Relaxed crystal structures

LiEuCu2As2 (P-3m1), relaxed in r2SCAN:
{"group": "P-3m1", "cell": {"a": 4.141, "c": 6.938}, "sites": [["Li", "1a", 0, 0, 0], ["Eu", "1b", 0, 0, 0.5], ["Cu", "2d", "1/3", "2/3", 0.1524], ["As", "2d", "1/3", "2/3", 0.7724]]}

LiCePd2As2 (P-3m1), relaxed in r2SCAN:
{"group": "P-3m1", "cell": {"a": 4.296, "c": 6.783}, "sites": [["Li", "1a", 0, 0, 0], ["Ce", "1b", 0, 0, 0.5], ["Pd", "2d", "1/3", "2/3", 0.1677], ["As", "2d", "1/3", "2/3", 0.7692]]}

LiCeCu2As2 (P-3m1), relaxed in r2SCAN:
{"group": "P-3m1", "cell": {"a": 4.156, "c": 6.934}, "sites": [["Li", "1a", 0, 0, 0], ["Ce", "1b", 0, 0, 0.5], ["Cu", "2d", "1/3", "2/3", 0.1559], ["As", "2d", "1/3", "2/3", 0.769]]}

LiEuAg2P2 (P-3m1), relaxed in r2SCAN:
{"group": "P-3m1", "cell": {"a": 4.275, "c": 6.956}, "sites": [["Li", "1a", 0, 0, 0], ["Eu", "1b", 0, 0, 0.5], ["Ag", "2d", "1/3", "2/3", 0.1611], ["P", "2d", "1/3", "2/3", 0.7495]]}

LiEuCu2Ge2 (P-3m1), relaxed in r2SCAN:
{"group": "P-3m1", "cell": {"a": 4.169, "c": 6.912}, "sites": [["Li", "1a", 0, 0, 0], ["Eu", "1b", 0, 0, 0.5], ["Cu", "2d", "1/3", "2/3", 0.1559], ["Ge", "2d", "1/3", "2/3", 0.7912]]}

LiCaZn2Ge2 (P-3m1), relaxed in r2SCAN:
{"group": "P-3m1", "cell": {"a": 4.247, "c": 7.044}, "sites": [["Li", "1a", 0, 0, 0], ["Ca", "1b", 0, 0, 0.5], ["Zn", "2d", "1/3", "2/3", 0.1691], ["Ge", "2d", "1/3", "2/3", 0.7672]]}
